Relaxed structures from a DFT study of interstitial H at the coincidence interface of tetragonal MoSi2(110) with Si-terminated 3C-SiC(111)

They can include metastable forms and reference structures, such as a clean host or a free molecule. Learned potentials proposed many of the starting structures, and made any amorphous part.

A periodic cell (HMo27Si54), relaxed in r2SCAN:
82
Lattice="9.6053 0 0 0 9.6053 0 4.8027 4.8027 11.7272" pbc="T T T"
Mo 3.004 3.153 0.09
Mo 6.205 3.153 0.088
Mo 9.407 3.153 0.09
Mo 3.004 6.354 0.09
Mo 6.205 6.353 0.088
Mo 9.407 6.354 0.09
Mo 3.005 9.556 0.092
Mo 6.205 9.556 0.091
Mo 9.406 9.556 0.092
Si 1.403 1.554 1.373
Si 4.607 1.555 1.374
Si 7.804 1.555 1.374
Si 1.403 4.753 1.375
Si 4.604 4.753 1.374
Si 7.807 4.753 1.374
Si 1.403 7.953 1.373
Si 4.607 7.951 1.374
Si 7.804 7.951 1.374
Si 3.007 3.157 2.708
Si 6.205 3.161 2.705
Si 9.404 3.157 2.708
Si 3.007 6.35 2.708
Si 6.205 6.346 2.705
Si 9.404 6.349 2.708
Si 3.019 9.556 2.693
Si 6.205 9.556 2.706
Si 9.392 9.556 2.693
Mo 4.605 4.753 3.998
Mo 7.806 4.753 3.998
Mo 11.008 4.753 4
Mo 4.606 7.953 3.999
Mo 7.805 7.953 3.999
Mo 11.008 7.951 3.997
Mo 4.606 11.159 3.999
Mo 7.805 11.159 3.999
Mo 11.008 11.161 3.997
H 11.008 9.556 4.899
Si 3.006 3.159 5.288
Si 6.205 3.159 5.284
Si 9.405 3.159 5.288
Si 3.006 6.348 5.288
Si 6.205 6.348 5.284
Si 9.405 6.348 5.288
Si 3.148 9.556 5.325
Si 6.205 9.556 5.29
Si 9.262 9.556 5.325
Si 4.605 4.753 6.623
Si 7.806 4.753 6.623
Si 11.008 4.753 6.623
Si 4.619 7.929 6.635
Si 7.792 7.929 6.635
Si 11.008 7.929 6.639
Si 4.619 11.183 6.635
Si 7.792 11.183 6.635
Si 11.008 11.183 6.639
Mo 6.205 6.351 7.912
Mo 9.406 6.352 7.91
Mo 12.61 6.352 7.91
Mo 6.205 9.556 7.909
Mo 9.404 9.556 7.899
Mo 12.612 9.556 7.899
Mo 6.205 12.761 7.912
Mo 9.406 12.76 7.91
Mo 12.61 12.76 7.91
Si 4.604 4.753 9.202
Si 7.807 4.753 9.202
Si 11.008 4.754 9.201
Si 4.604 7.957 9.201
Si 7.807 7.957 9.201
Si 11.008 7.957 9.198
Si 4.604 11.156 9.201
Si 7.807 11.156 9.201
Si 11.008 11.156 9.198
Si 6.205 6.354 10.531
Si 9.408 6.354 10.53
Si 12.609 6.354 10.53
Si 6.206 9.556 10.53
Si 9.407 9.556 10.528
Si 12.61 9.556 10.528
Si 6.205 12.757 10.531
Si 9.408 12.758 10.53
Si 12.609 12.758 10.53

A periodic cell (HMo27Si54), relaxed in r2SCAN:
82
Lattice="9.6053 0 0 0 9.6053 0 4.8027 4.8027 11.7272" pbc="T T T"
Si 1.605 1.598 1.265
Si 4.808 1.598 1.263
Si 8.007 1.598 1.263
Si 1.605 4.801 1.265
Si 4.808 4.801 1.263
Si 8.007 4.801 1.263
Si 1.605 8.003 1.263
Si 4.808 8.003 1.261
Si 8.007 8.003 1.261
Si 3.206 3.2 2.593
Si 6.407 3.2 2.592
Si 9.609 3.2 2.593
Si 3.205 6.402 2.592
Si 6.407 6.401 2.59
Si 9.609 6.402 2.592
Si 3.205 9.603 2.592
Si 6.407 9.604 2.59
Si 9.609 9.603 2.592
Mo 1.605 1.598 3.882
Mo 4.807 1.599 3.879
Mo 8.008 1.599 3.879
Mo 1.605 4.801 3.882
Mo 4.807 4.801 3.879
Mo 8.008 4.801 3.879
Mo 1.605 8.002 3.881
Mo 4.807 8.002 3.878
Mo 8.007 8.002 3.878
Si 3.207 3.2 5.163
Si 6.407 3.2 5.165
Si 9.607 3.2 5.163
Si 3.209 6.404 5.164
Si 6.407 6.401 5.164
Si 9.605 6.404 5.164
Si 3.209 9.601 5.164
Si 6.407 9.604 5.164
Si 9.605 9.601 5.164
Si 4.811 4.804 6.497
Si 8.004 4.804 6.497
Si 11.21 4.816 6.482
Si 4.815 8.002 6.495
Si 8 8.002 6.495
Si 11.21 8.002 6.496
Si 4.811 11.201 6.497
Si 8.004 11.201 6.497
Si 11.21 11.189 6.482
Mo 3.21 3.2 7.787
Mo 6.407 3.2 7.79
Mo 9.605 3.2 7.787
Mo 3.208 6.403 7.789
Mo 6.407 6.402 7.787
Mo 9.607 6.403 7.789
Mo 3.208 9.602 7.789
Mo 6.407 9.603 7.787
Mo 9.607 9.602 7.789
H 11.21 12.805 8.689
Si 4.812 4.803 9.078
Si 8.002 4.803 9.078
Si 11.21 4.946 9.115
Si 4.813 8.003 9.074
Si 8.001 8.003 9.074
Si 11.21 8.003 9.08
Si 11.21 11.059 9.115
Si 4.812 11.202 9.078
Si 8.002 11.202 9.078
Si 6.407 6.402 10.413
Si 9.583 6.416 10.424
Si 12.837 6.415 10.424
Si 6.407 9.603 10.413
Si 9.583 9.589 10.424
Si 12.837 9.589 10.424
Si 6.407 12.805 10.413
Si 9.583 12.805 10.428
Si 12.837 12.805 10.428
Mo 4.809 4.802 11.7
Mo 8.006 4.802 11.7
Mo 11.21 4.804 11.688
Mo 4.81 8.002 11.701
Mo 8.005 8.002 11.701
Mo 11.21 8.002 11.698
Mo 4.809 11.203 11.7
Mo 8.006 11.203 11.7
Mo 11.21 11.201 11.688

A periodic cell (HMo27Si54), relaxed in r2SCAN:
82
Lattice="9.6053 0 0 0 9.6053 0 4.8027 4.8027 11.7272" pbc="T T T"
Mo 0.001 0.003 0.001
Mo 3.211 0.003 0.001
Mo 6.409 0.003 0.004
Mo 0.003 3.206 0.003
Mo 3.209 3.206 0.003
Mo 6.409 3.205 0.002
Mo 0.003 6.405 0.003
Mo 3.209 6.406 0.003
Mo 6.409 6.406 0.002
H 1.606 9.607 0.905
Si 4.814 1.606 1.292
Si 8.003 1.606 1.292
Si 1.606 1.748 1.329
Si 1.606 4.806 1.294
Si 4.814 4.806 1.288
Si 8.003 4.806 1.288
Si 1.606 7.863 1.329
Si 4.814 8.006 1.292
Si 8.003 8.006 1.292
Si 3.233 3.219 2.638
Si 6.409 3.205 2.627
Si 9.584 3.219 2.638
Si 3.233 6.393 2.638
Si 6.409 6.406 2.627
Si 9.584 6.393 2.639
Si 3.233 9.608 2.643
Si 6.409 9.608 2.627
Si 9.584 9.608 2.643
Mo 1.606 1.607 3.902
Mo 4.81 1.605 3.914
Mo 8.007 1.605 3.914
Mo 1.606 4.806 3.913
Mo 4.811 4.806 3.915
Mo 8.006 4.806 3.915
Mo 1.606 8.004 3.902
Mo 4.81 8.006 3.914
Mo 8.007 8.007 3.914
Si 3.205 3.204 5.204
Si 6.408 3.204 5.206
Si 9.612 3.204 5.205
Si 3.205 6.407 5.204
Si 6.408 6.407 5.206
Si 9.612 6.407 5.205
Si 3.205 9.608 5.202
Si 6.408 9.608 5.205
Si 9.611 9.608 5.202
Si 4.807 4.806 6.534
Si 8.01 4.806 6.535
Si 11.211 4.806 6.534
Si 4.808 8.008 6.534
Si 8.009 8.008 6.534
Si 11.211 8.007 6.532
Si 4.808 11.209 6.534
Si 8.009 11.209 6.534
Si 11.211 11.21 6.532
Mo 3.206 3.204 7.821
Mo 6.408 3.204 7.823
Mo 9.611 3.204 7.821
Mo 3.206 6.407 7.821
Mo 6.408 6.407 7.823
Mo 9.611 6.407 7.821
Mo 3.206 9.608 7.819
Mo 6.408 9.608 7.822
Mo 9.611 9.608 7.819
Si 4.806 4.806 9.104
Si 8.011 4.806 9.104
Si 11.211 4.806 9.107
Si 4.804 8.01 9.105
Si 8.013 8.01 9.105
Si 11.211 8.007 9.105
Si 4.804 11.207 9.105
Si 8.013 11.207 9.105
Si 11.211 11.21 9.105
Si 6.409 6.421 10.424
Si 9.615 6.41 10.439
Si 12.807 6.41 10.439
Si 6.409 9.608 10.437
Si 9.619 9.608 10.437
Si 12.804 9.608 10.437
Si 6.409 12.795 10.424
Si 9.615 12.807 10.438
Si 12.808 12.807 10.438

A periodic cell (HMo27Si54), relaxed in r2SCAN:
82
Lattice="9.6053 0 0 0 9.6053 0 4.8027 4.8027 11.7272" pbc="T T T"
Mo 0.001 0.003 -0.001
Mo 3.206 0.003 0.002
Mo 6.401 0.003 0.002
Mo 3.205 3.204 0.001
Mo 6.402 3.204 0
Mo 3.205 6.407 0.001
Mo 6.402 6.407 0
Si 1.6 1.604 1.291
Si 4.804 1.604 1.292
Si 8.007 1.604 1.291
Si 1.601 4.806 1.288
Si 4.804 4.806 1.291
Si 8.007 4.805 1.288
Si 1.6 8.007 1.291
Si 4.804 8.007 1.292
Si 8.007 8.007 1.291
Si 3.203 3.205 2.62
Si 6.405 3.205 2.62
Si 9.606 3.204 2.618
Si 3.203 6.406 2.62
Si 6.405 6.406 2.62
Si 9.607 6.407 2.618
Si 3.203 9.608 2.621
Si 6.405 9.608 2.621
Si 9.607 9.608 2.62
Mo 1.602 1.604 3.907
Mo 4.804 1.604 3.909
Mo 8.006 1.604 3.907
Mo 1.601 4.805 3.905
Mo 4.804 4.805 3.909
Mo 8.007 4.805 3.905
Mo 1.602 8.007 3.907
Mo 4.804 8.006 3.909
Mo 8.006 8.007 3.907
Si 3.199 3.207 5.191
Si 6.408 3.207 5.191
Si 9.606 3.204 5.191
Si 3.199 6.404 5.191
Si 6.408 6.404 5.191
Si 9.606 6.407 5.191
Si 3.201 9.608 5.191
Si 6.406 9.608 5.191
Si 9.606 9.608 5.193
Si 4.804 4.805 6.524
Si 8.014 4.805 6.523
Si 11.199 4.805 6.523
Si 4.804 7.992 6.51
Si 8.01 8.004 6.525
Si 11.203 8.004 6.525
Si 4.804 11.224 6.51
Si 8.01 11.212 6.525
Si 11.203 11.212 6.525
Mo 3.201 3.206 7.817
Mo 6.407 3.206 7.817
Mo 9.606 3.205 7.815
Mo 3.201 6.405 7.817
Mo 6.407 6.405 7.817
Mo 9.606 6.406 7.815
Mo 6.409 9.608 7.814
Mo 9.606 9.608 7.817
Mo 12.804 9.608 7.814
H 4.803 9.608 8.717
Si 4.804 4.806 9.108
Si 8.012 4.806 9.102
Si 11.2 4.806 9.102
Si 4.803 7.862 9.142
Si 8.011 8.005 9.105
Si 11.201 8.005 9.105
Si 8.011 11.211 9.105
Si 11.201 11.211 9.105
Si 4.804 11.354 9.142
Si 9.607 6.406 10.441
Si 9.607 9.608 10.441
Si 9.606 12.81 10.44
Si 6.431 6.392 10.452
Si 12.782 6.392 10.452
Si 6.431 9.608 10.456
Si 12.782 9.608 10.456
Si 6.431 12.824 10.452
Si 12.782 12.824 10.452
Mo 4.804 8.004 11.716
Mo 4.804 11.212 11.716

A periodic cell (C36HMo24Si84), relaxed in r2SCAN with the first 30 atoms held:
145
Lattice="9.0347 0 0 4.4959 7.8367 0 -0.4958 0.0552 24.0466" pbc="T T T"
Si 1.462 2.623 20.817
Si 4.448 2.596 20.824
Si 2.939 5.212 20.77
Si 4.48 7.847 20.835
Si 7.48 7.832 20.814
Si 10.461 7.825 20.773
Si 7.458 2.603 20.939
Si 5.952 5.205 20.933
Si 8.965 5.215 20.911
C 11.989 6.964 21.324
C 2.941 1.724 21.387
C 5.919 1.68 21.503
C 4.384 4.33 21.497
C 7.455 4.339 21.492
C 10.521 4.354 21.494
C 8.992 6.992 21.493
C 9.02 1.738 21.565
C 5.98 6.989 21.563
Si 11.907 6.914 23.203
Si 2.877 1.684 23.277
Si 9.576 2.962 23.502
Mo 2.838 4.301 23.549
Si 7.32 6.858 23.499
Mo 5.127 0.347 23.55
Mo 0.604 0.367 23.583
Si 7.329 1.659 23.645
Si 5.136 2.99 23.623
Si 5.071 5.556 23.643
Mo 7.377 4.29 23.733
Si 9.638 5.598 23.667
Si 2.204 0.956 1.702
Si 2.232 3.576 1.733
Si 4.48 7.507 1.707
Si 8.985 7.514 1.731
Si 6.722 0.935 1.768
Mo 4.468 2.269 1.779
Mo 8.994 2.272 1.81
Si 6.736 3.581 1.825
Si 4.432 4.886 1.767
Si 8.985 4.884 1.822
Mo 6.724 6.191 1.809
Mo 11.247 6.194 1.807
Mo 1.091 0.316 4.041
Mo 5.607 0.319 4.037
Si 3.352 1.627 4.009
Si 7.878 1.628 4.027
Si 5.581 2.918 4.022
Si 10.11 2.923 4.027
Mo 3.338 4.231 4.041
Si 5.603 5.549 4.023
Si 10.132 5.553 4.024
Si 7.839 6.843 4.024
Si 12.359 6.843 4.03
Mo 7.857 4.236 4.065
Si 2.196 0.966 6.278
Si 6.729 0.968 6.282
Mo 4.473 2.277 6.279
Mo 8.99 2.28 6.303
Si 2.215 3.593 6.294
Si 6.745 3.596 6.3
Si 4.45 4.886 6.289
Si 8.977 4.885 6.311
Mo 6.719 6.196 6.3
Mo 11.235 6.2 6.29
Si 4.465 7.508 6.29
Si 8.988 7.507 6.277
Mo 5.609 0.329 8.523
Si 3.329 1.631 8.496
Si 5.608 2.943 8.52
Mo 3.323 4.239 8.523
Si 7.826 6.844 8.529
Mo 1.07 0.318 8.556
Si 7.884 1.643 8.56
Si 10.096 2.922 8.616
Mo 7.865 4.24 8.591
Si 5.599 5.557 8.565
Si 10.126 5.553 8.6
Si 12.356 6.847 8.583
Mo 4.47 2.291 10.628
Si 2.213 0.973 10.742
Si 6.741 0.973 10.727
Si 4.46 4.899 10.746
Si 8.979 7.445 10.675
Si 2.248 3.592 10.846
Mo 6.715 6.217 10.779
Mo 11.245 6.214 10.757
Mo 9.009 2.267 10.896
Si 6.699 3.601 10.852
Si 4.478 7.467 10.936
Si 8.989 4.895 10.987
H 4.558 1.09 11.86
Si 1.408 2.606 13.246
Si 4.462 2.585 13.15
Si 2.916 5.238 13.195
Si 6.023 5.261 13.216
Si 7.401 7.732 13.213
Si 10.517 7.757 13.216
Si 7.512 2.633 13.269
Si 8.975 5.166 13.303
Si 4.462 7.842 13.341
C 2.94 1.694 13.806
C 5.99 1.709 13.828
C 4.47 4.35 13.8
C 10.494 4.329 13.931
C 8.967 6.939 13.855
C 12.002 6.953 13.946
C 8.979 1.739 13.976
C 7.467 4.344 13.964
C 5.934 6.957 13.99
Si 2.95 1.717 15.727
Si 4.467 4.345 15.737
Si 5.983 1.725 15.754
Si 8.983 1.742 15.848
Si 7.467 4.34 15.823
Si 10.483 4.332 15.798
Si 8.963 6.949 15.769
Si 5.953 6.956 15.843
Si 11.988 6.955 15.823
C 1.465 0.868 16.439
C 4.463 0.86 16.375
C 7.476 0.863 16.444
C 2.966 3.455 16.382
C 5.96 3.464 16.424
C 4.454 6.069 16.442
C 10.467 6.079 16.413
C 8.974 3.48 16.471
C 7.468 6.08 16.453
Si 1.464 0.868 18.313
Si 4.464 0.86 18.275
Si 7.478 0.863 18.326
Si 2.958 3.465 18.278
Si 5.964 3.47 18.335
Si 4.454 6.079 18.321
Si 7.462 6.071 18.346
Si 10.463 6.079 18.298
Si 8.962 3.478 18.355
C 1.445 2.61 18.941
C 4.458 2.595 18.934
C 2.94 5.204 18.898
C 4.464 7.833 18.946
C 7.461 7.818 18.937
C 10.46 7.824 18.901
C 7.465 2.585 19.007
C 5.944 5.214 19.001
C 8.976 5.219 18.997

A periodic cell (C36HMo24Si84), relaxed in r2SCAN with the first 30 atoms held:
145
Lattice="9.0347 0 0 4.4959 7.8367 0 -0.4958 0.0552 24.0466" pbc="T T T"
Si 1.462 2.623 20.817
Si 4.448 2.596 20.824
Si 2.939 5.212 20.77
Si 4.48 7.847 20.835
Si 7.48 7.832 20.814
Si 10.461 7.825 20.773
Si 7.458 2.603 20.939
Si 5.952 5.205 20.933
Si 8.965 5.215 20.911
C 11.989 6.964 21.324
C 2.941 1.724 21.387
C 5.919 1.68 21.503
C 4.384 4.33 21.497
C 7.455 4.339 21.492
C 10.521 4.354 21.494
C 8.992 6.992 21.493
C 9.02 1.738 21.565
C 5.98 6.989 21.563
Si 11.907 6.914 23.203
Si 2.877 1.684 23.277
Si 9.576 2.962 23.502
Mo 2.838 4.301 23.549
Si 7.32 6.858 23.499
Mo 5.127 0.347 23.55
Mo 0.604 0.367 23.583
Si 7.329 1.659 23.645
Si 5.136 2.99 23.623
Si 5.071 5.556 23.643
Mo 7.377 4.29 23.733
Si 9.638 5.598 23.667
Si 2.2 0.971 1.702
Si 2.227 3.591 1.733
Si 4.476 7.521 1.708
Si 8.98 7.529 1.731
Si 6.717 0.951 1.768
Mo 4.464 2.283 1.776
Mo 8.99 2.287 1.808
Si 6.731 3.596 1.825
Si 4.428 4.901 1.766
Si 8.981 4.9 1.821
Mo 6.721 6.205 1.806
Mo 11.242 6.21 1.804
Mo 1.082 0.345 4.036
Mo 5.598 0.347 4.034
Si 3.343 1.655 4.009
Si 7.867 1.656 4.024
Si 5.573 2.947 4.021
Si 10.102 2.952 4.026
Mo 3.33 4.261 4.035
Si 5.596 5.578 4.024
Si 10.123 5.582 4.024
Si 7.832 6.873 4.024
Si 12.351 6.873 4.029
Mo 7.849 4.264 4.06
Si 2.186 1.005 6.279
Si 6.715 1.011 6.287
Mo 4.458 2.322 6.272
Mo 8.977 2.321 6.29
Si 2.203 3.636 6.287
Si 6.731 3.635 6.298
Si 4.44 4.931 6.283
Si 8.964 4.931 6.309
Mo 6.707 6.242 6.292
Mo 11.224 6.242 6.284
Si 8.972 7.55 6.285
Si 4.452 7.551 6.291
Mo 1.053 0.374 8.547
Mo 5.59 0.385 8.513
Si 3.314 1.68 8.501
Si 5.587 3.001 8.52
Mo 3.31 4.297 8.516
Si 5.593 5.617 8.548
Si 7.856 1.693 8.569
Si 10.071 2.97 8.563
Mo 7.846 4.301 8.564
Si 10.105 5.618 8.6
Si 7.826 6.901 8.565
Si 12.34 6.908 8.59
Mo 4.436 2.379 10.625
Si 2.115 3.712 10.727
Si 4.47 5.025 10.714
Si 2.195 1.008 10.755
Si 6.681 1.05 10.761
Mo 8.988 2.36 10.834
Si 6.684 3.664 10.829
Mo 6.702 6.276 10.778
Mo 11.23 6.267 10.757
Si 8.966 7.612 10.775
Si 8.944 5.008 10.983
Si 4.454 7.568 10.988
H 3.442 3.154 11.816
Si 4.492 2.524 13.182
Si 1.383 2.551 13.233
Si 2.917 5.208 13.203
Si 6.025 5.223 13.223
Si 7.409 7.698 13.205
Si 10.499 7.728 13.208
Si 7.549 2.581 13.253
Si 8.978 5.143 13.309
Si 4.462 7.789 13.365
C 2.944 1.658 13.799
C 6.014 1.669 13.832
C 4.474 4.308 13.801
C 10.494 4.285 13.915
C 8.965 6.907 13.876
C 8.987 1.681 14.005
C 7.475 4.3 13.954
C 5.945 6.914 14.001
C 11.988 6.914 13.954
Si 2.953 1.688 15.725
Si 4.469 4.319 15.738
Si 5.991 1.697 15.758
Si 7.472 4.31 15.817
Si 10.483 4.302 15.791
Si 5.96 6.925 15.849
Si 8.964 6.922 15.776
Si 11.983 6.925 15.829
Si 8.987 1.706 15.858
C 1.473 0.839 16.448
C 4.466 0.836 16.377
C 2.967 3.429 16.38
C 5.963 3.439 16.424
C 4.455 6.044 16.444
C 10.466 6.048 16.419
C 7.478 0.833 16.455
C 8.976 3.452 16.471
C 7.472 6.049 16.461
Si 4.465 0.846 18.275
Si 7.479 0.846 18.33
Si 1.468 0.851 18.316
Si 2.959 3.45 18.276
Si 5.966 3.455 18.334
Si 4.455 6.064 18.322
Si 7.464 6.054 18.348
Si 10.463 6.062 18.3
Si 8.964 3.463 18.354
C 1.446 2.596 18.942
C 4.459 2.583 18.935
C 2.941 5.19 18.901
C 4.466 7.82 18.949
C 7.464 7.803 18.94
C 10.46 7.809 18.904
C 7.466 2.571 19.009
C 5.944 5.2 19.003
C 8.977 5.203 19.001

A periodic cell (C36HMo24Si84), relaxed in r2SCAN with the first 30 atoms held:
145
Lattice="9.0347 0 0 4.4959 7.8367 0 -0.4958 0.0552 24.0466" pbc="T T T"
Si 1.462 2.623 20.817
Si 4.448 2.596 20.824
Si 2.939 5.212 20.77
Si 4.48 7.847 20.835
Si 7.48 7.832 20.814
Si 10.461 7.825 20.773
Si 7.458 2.603 20.939
Si 5.952 5.205 20.933
Si 8.965 5.215 20.911
C 11.989 6.964 21.324
C 2.941 1.724 21.387
C 5.919 1.68 21.503
C 4.384 4.33 21.497
C 7.455 4.339 21.492
C 10.521 4.354 21.494
C 8.992 6.992 21.493
C 9.02 1.738 21.565
C 5.98 6.989 21.563
Si 11.907 6.914 23.203
Si 2.877 1.684 23.277
Si 9.576 2.962 23.502
Mo 2.838 4.301 23.549
Si 7.32 6.858 23.499
Mo 5.127 0.347 23.55
Mo 0.604 0.367 23.583
Si 7.329 1.659 23.645
Si 5.136 2.99 23.623
Si 5.071 5.556 23.643
Mo 7.377 4.29 23.733
Si 9.638 5.598 23.667
Si 2.204 0.971 1.702
Si 2.231 3.59 1.733
Si 4.48 7.521 1.709
Si 8.984 7.529 1.731
Si 6.721 0.95 1.768
Mo 4.468 2.283 1.776
Mo 8.994 2.287 1.807
Si 6.734 3.596 1.825
Si 4.433 4.901 1.766
Si 8.985 4.899 1.821
Mo 6.725 6.205 1.806
Mo 11.247 6.21 1.802
Mo 1.09 0.344 4.035
Mo 5.605 0.346 4.032
Si 3.349 1.653 4.009
Si 7.875 1.655 4.026
Si 5.58 2.947 4.02
Si 10.11 2.951 4.025
Mo 3.338 4.26 4.034
Si 5.603 5.578 4.024
Si 10.131 5.582 4.023
Si 7.838 6.872 4.024
Si 12.36 6.872 4.029
Mo 7.857 4.264 4.058
Si 2.196 1.005 6.284
Si 6.727 1.009 6.283
Mo 4.468 2.319 6.268
Mo 8.989 2.319 6.291
Si 2.213 3.632 6.289
Si 6.741 3.637 6.295
Si 4.452 4.931 6.283
Si 8.975 4.93 6.303
Mo 6.716 6.243 6.293
Mo 11.235 6.242 6.279
Si 8.982 7.549 6.284
Si 4.464 7.55 6.298
Mo 5.61 0.377 8.507
Si 3.326 1.679 8.504
Si 5.599 2.995 8.507
Mo 3.325 4.302 8.502
Mo 1.07 0.372 8.566
Si 7.87 1.692 8.558
Si 10.091 2.986 8.588
Mo 7.864 4.303 8.556
Si 5.6 5.614 8.568
Si 10.128 5.611 8.581
Si 7.84 6.9 8.562
Si 12.353 6.903 8.596
Mo 4.466 2.363 10.599
Si 2.219 1.034 10.788
Si 6.703 1.05 10.763
Mo 8.984 2.366 10.834
Si 2.273 3.646 10.775
Si 6.657 3.658 10.771
Si 4.453 4.957 10.761
Mo 6.717 6.257 10.796
Mo 11.225 6.252 10.76
Si 8.983 7.65 10.772
Si 8.97 5.104 10.918
Si 4.458 7.562 10.995
H 8.991 3.746 11.959
Si 4.46 2.549 13.115
Si 2.911 5.207 13.199
Si 6.017 5.227 13.221
Si 7.395 7.709 13.212
Si 10.492 7.739 13.21
Si 1.388 2.536 13.253
Si 7.531 2.561 13.274
Si 8.971 5.179 13.328
Si 4.454 7.779 13.366
C 2.94 1.666 13.805
C 5.985 1.681 13.826
C 4.464 4.317 13.797
C 7.474 4.299 13.939
C 10.479 4.286 13.907
C 8.956 6.928 13.885
C 8.979 1.675 14.01
C 5.94 6.914 14.008
C 11.975 6.915 13.957
Si 2.949 1.693 15.726
Si 4.462 4.322 15.732
Si 5.98 1.701 15.752
Si 7.468 4.31 15.813
Si 10.475 4.302 15.79
Si 8.958 6.928 15.784
Si 11.976 6.927 15.829
Si 8.981 1.703 15.862
Si 5.954 6.926 15.853
C 4.46 0.84 16.382
C 2.961 3.434 16.378
C 5.957 3.443 16.418
C 4.448 6.046 16.446
C 10.459 6.048 16.419
C 1.469 0.84 16.451
C 7.468 0.835 16.454
C 8.97 3.451 16.471
C 7.467 6.048 16.46
Si 4.462 0.848 18.278
Si 7.474 0.847 18.329
Si 1.465 0.852 18.317
Si 2.955 3.452 18.275
Si 5.963 3.457 18.332
Si 4.451 6.065 18.322
Si 7.461 6.053 18.349
Si 10.46 6.062 18.301
Si 8.96 3.463 18.355
C 1.444 2.597 18.942
C 4.456 2.585 18.934
C 2.938 5.191 18.901
C 4.463 7.821 18.949
C 7.462 7.803 18.941
C 10.456 7.809 18.904
C 7.462 2.572 19.009
C 5.941 5.201 19.003
C 8.974 5.203 19.002

A periodic cell (C36HMo24Si84), relaxed in r2SCAN with the first 30 atoms held:
145
Lattice="9.0347 0 0 4.4959 7.8367 0 -0.4958 0.0552 24.0466" pbc="T T T"
Si 1.462 2.623 20.817
Si 4.448 2.596 20.824
Si 2.939 5.212 20.77
Si 4.48 7.847 20.835
Si 7.48 7.832 20.814
Si 10.461 7.825 20.773
Si 7.458 2.603 20.939
Si 5.952 5.205 20.933
Si 8.965 5.215 20.911
C 11.989 6.964 21.324
C 2.941 1.724 21.387
C 5.919 1.68 21.503
C 4.384 4.33 21.497
C 7.455 4.339 21.492
C 10.521 4.354 21.494
C 8.992 6.992 21.493
C 9.02 1.738 21.565
C 5.98 6.989 21.563
Si 11.907 6.914 23.203
Si 2.877 1.684 23.277
Si 9.576 2.962 23.502
Mo 2.838 4.301 23.549
Si 7.32 6.858 23.499
Mo 5.127 0.347 23.55
Mo 0.604 0.367 23.583
Si 7.329 1.659 23.645
Si 5.136 2.99 23.623
Si 5.071 5.556 23.643
Mo 7.377 4.29 23.733
Si 9.638 5.598 23.667
Si 2.206 0.973 1.7
Si 2.233 3.592 1.732
Si 4.482 7.523 1.708
Si 8.986 7.531 1.73
Si 6.724 0.952 1.767
Mo 4.47 2.285 1.774
Mo 8.997 2.289 1.805
Si 6.737 3.598 1.824
Si 4.435 4.903 1.765
Si 8.988 4.902 1.819
Mo 6.727 6.207 1.804
Mo 11.25 6.212 1.8
Mo 1.094 0.348 4.031
Mo 5.61 0.35 4.03
Si 3.354 1.657 4.008
Si 7.88 1.659 4.024
Si 5.585 2.95 4.015
Si 10.115 2.955 4.022
Mo 3.342 4.264 4.031
Si 5.607 5.582 4.022
Si 10.136 5.586 4.02
Si 7.843 6.876 4.021
Si 12.364 6.876 4.026
Mo 7.862 4.268 4.055
Si 2.201 1.01 6.275
Si 6.733 1.014 6.28
Mo 4.476 2.324 6.265
Mo 8.997 2.323 6.287
Si 2.219 3.639 6.288
Si 6.749 3.642 6.29
Si 4.457 4.935 6.281
Si 8.985 4.937 6.299
Mo 6.722 6.249 6.287
Mo 11.242 6.248 6.279
Si 4.47 7.556 6.291
Si 8.989 7.553 6.281
Mo 5.608 0.394 8.507
Si 3.33 1.683 8.475
Si 5.611 3.005 8.508
Mo 3.338 4.295 8.504
Mo 7.88 4.315 8.535
Mo 1.077 0.381 8.557
Si 7.884 1.704 8.552
Si 10.105 2.991 8.595
Si 5.613 5.622 8.55
Si 10.131 5.618 8.596
Si 7.848 6.907 8.563
Si 12.361 6.909 8.585
Mo 4.502 2.389 10.629
Si 6.742 1.018 10.729
Si 4.454 5.01 10.721
Mo 11.244 6.267 10.748
Si 2.228 1.043 10.766
Mo 8.991 2.369 10.831
Si 2.253 3.662 10.818
Si 6.766 3.698 10.752
Mo 6.719 6.271 10.78
Si 8.997 7.616 10.773
Si 9 4.999 10.974
Si 4.477 7.564 10.992
H 5.455 2.945 11.92
Si 1.364 2.55 13.226
Si 4.429 2.529 13.216
Si 2.901 5.195 13.2
Si 6.011 5.224 13.225
Si 7.389 7.689 13.204
Si 10.476 7.731 13.213
Si 7.535 2.568 13.26
Si 8.963 5.139 13.305
Si 4.447 7.783 13.365
C 2.909 1.648 13.806
C 5.979 1.669 13.844
C 4.452 4.311 13.814
C 7.459 4.293 13.947
C 10.476 4.281 13.92
C 8.947 6.902 13.877
C 11.967 6.91 13.947
C 8.97 1.674 14.009
C 5.928 6.91 14.006
Si 2.937 1.685 15.733
Si 4.455 4.319 15.745
Si 5.976 1.692 15.763
Si 7.459 4.306 15.815
Si 10.47 4.299 15.792
Si 8.951 6.918 15.777
Si 11.969 6.922 15.825
Si 8.975 1.702 15.86
Si 5.948 6.922 15.852
C 4.452 0.832 16.381
C 2.954 3.427 16.384
C 5.951 3.436 16.425
C 4.441 6.044 16.447
C 10.454 6.045 16.419
C 1.459 0.835 16.453
C 7.465 0.83 16.456
C 8.964 3.448 16.472
C 7.459 6.045 16.461
Si 1.461 0.849 18.319
Si 4.458 0.843 18.277
Si 7.472 0.844 18.33
Si 2.951 3.449 18.278
Si 5.959 3.454 18.335
Si 4.447 6.063 18.324
Si 7.457 6.051 18.349
Si 10.456 6.06 18.3
Si 8.957 3.461 18.355
C 1.439 2.594 18.944
C 4.452 2.581 18.936
C 2.934 5.189 18.902
C 7.458 7.8 18.942
C 10.453 7.807 18.904
C 7.46 2.57 19.01
C 5.938 5.199 19.004
C 8.971 5.202 19.002
C 4.46 7.819 18.951
